Relaxed surfaces of ScCNi2B2 (P4/mmm)

Miller indices refer to the conventional cell with roughly a = 3.6 Å, c = 4.2 Å. A slab's termination, or an adsorbate's site, needn't be the most stable one. Unless it was free, the lattice is the bulk crystal's, which may come from another functional.

A (210) slab (14 B, 7 C, 14 Ni and 7 Sc atoms), relaxed in r2SCAN with the first 15 atoms held:
42
Lattice="4.4316 0 0 0 8.1771 0 0 0 26.3479" pbc="T T F"
Sc 0 3.271 11.539
C 2.216 3.271 11.539
Ni 2.216 7.359 11.539
Ni 2.216 1.635 12.356
B 0.836 5.724 12.356
B 3.595 5.724 12.356
Sc 0 0 13.174
C 2.216 0 13.174
Ni 2.216 4.089 13.174
B 0.836 2.453 13.992
B 3.595 2.453 13.992
Ni 2.216 6.542 13.992
Ni 2.216 0.818 14.809
Sc 0 4.906 14.809
C 2.216 4.906 14.809
C 2.216 7.409 7.344
B 0.82 7.362 7.729
B 3.611 7.362 7.729
Ni 2.216 5.776 8.478
Sc 0 1.555 8.565
C 2.216 3.872 8.786
B 0.793 4.104 9.006
B 3.639 4.104 9.006
Ni 2.216 8.143 9.2
Ni 2.216 2.255 10.016
Sc 0 6.529 10.069
B 0.881 0.712 10.661
B 3.55 0.712 10.661
Ni 2.216 4.971 10.889
Ni 2.216 3.145 15.333
B 0.836 7.405 15.626
B 3.596 7.405 15.626
Sc 0 1.667 16.282
Ni 2.216 5.88 16.349
C 2.216 1.709 16.648
Ni 2.216 8.139 17.062
B 0.825 4.359 17.508
B 3.607 4.359 17.508
Ni 2.216 3.064 17.76
Sc 0 6.671 17.901
C 2.216 6.908 18.366
Ni 2.216 5.174 18.717

A (210) slab (14 B, 7 C, 14 Ni and 7 Sc atoms), relaxed in r2SCAN with the first 18 atoms held:
42
Lattice="4.4316 0 0 0 8.1771 0 0 0 25.5302" pbc="T T F"
Ni 2.216 2.453 10.721
Sc 0 6.542 10.721
C 2.216 6.542 10.721
B 0.836 0.818 11.539
B 3.595 0.818 11.539
Ni 2.216 4.906 11.539
Sc 0 3.271 12.356
C 2.216 3.271 12.356
Ni 2.216 7.359 12.356
Ni 2.216 1.635 13.174
B 0.836 5.724 13.174
B 3.595 5.724 13.174
Sc 0 0 13.992
C 2.216 0 13.992
Ni 2.216 4.089 13.992
B 0.836 2.453 14.809
B 3.595 2.453 14.809
Ni 2.216 6.542 14.809
C 2.216 4.806 7.348
Sc 0 5.169 7.545
Ni 2.216 0.206 7.706
B 0.795 7.411 8.501
B 3.637 7.411 8.501
Ni 2.216 3.542 8.603
C 2.216 1.701 8.672
Ni 2.216 6.013 8.865
Sc 0 1.652 9.218
B 0.823 4.079 9.943
B 3.609 4.079 9.943
Ni 2.216 0.113 10.121
Ni 2.216 1.211 15.481
Sc 0 4.835 15.511
C 2.216 4.818 15.638
B 0.814 6.96 16.75
B 3.618 6.96 16.75
Ni 2.216 3.277 16.795
Sc 0 1.787 17.336
Ni 2.216 5.541 17.275
C 2.216 1.507 17.401
Ni 2.216 7.937 17.477
B 0.79 4.217 17.834
B 3.642 4.217 17.834

A (100) slab (16 B, 8 C, 16 Ni and 8 Sc atoms), relaxed in r2SCAN with the first 18 atoms held:
48
Lattice="4.4316 0 0 0 7.3138 0 0 0 29.5276" pbc="T T F"
Sc 0 0 12.935
C 2.216 0 12.935
Ni 2.216 1.828 12.935
Sc 0 3.657 12.935
C 2.216 3.657 12.935
Ni 2.216 5.485 12.935
Ni 2.216 0 14.764
B 0.836 1.828 14.764
B 3.595 1.828 14.764
Ni 2.216 3.657 14.764
B 0.836 5.485 14.764
B 3.595 5.485 14.764
Sc 0 0 16.592
C 2.216 0 16.592
Ni 2.216 1.828 16.592
Sc 0 3.657 16.592
C 2.216 3.657 16.592
Ni 2.216 5.485 16.592
C 2.216 5.029 7.399
Ni 2.216 6.965 7.465
B 0.807 5.312 7.598
B 3.624 5.312 7.598
C 2.216 0.21 9.128
Sc 0 3.659 9.436
Ni 2.216 5.462 9.395
Sc 0 7.233 9.428
Ni 2.216 1.858 9.708
B 0.861 5.433 11.046
B 3.571 5.433 11.046
B 0.83 1.944 11.123
B 3.602 1.944 11.123
Ni 2.216 3.78 11.125
Ni 2.216 7.13 11.112
Ni 2.216 0.123 18.402
Ni 2.216 3.473 18.415
B 0.83 5.6 18.405
B 3.602 5.6 18.405
B 0.861 1.776 18.482
B 3.571 1.776 18.482
Ni 2.216 5.515 19.819
Sc 0 0.002 20.092
Ni 2.216 1.805 20.133
Sc 0 3.576 20.1
C 2.216 3.867 20.4
B 0.807 1.655 21.93
B 3.624 1.655 21.93
C 2.216 1.372 22.128
Ni 2.216 3.308 22.063
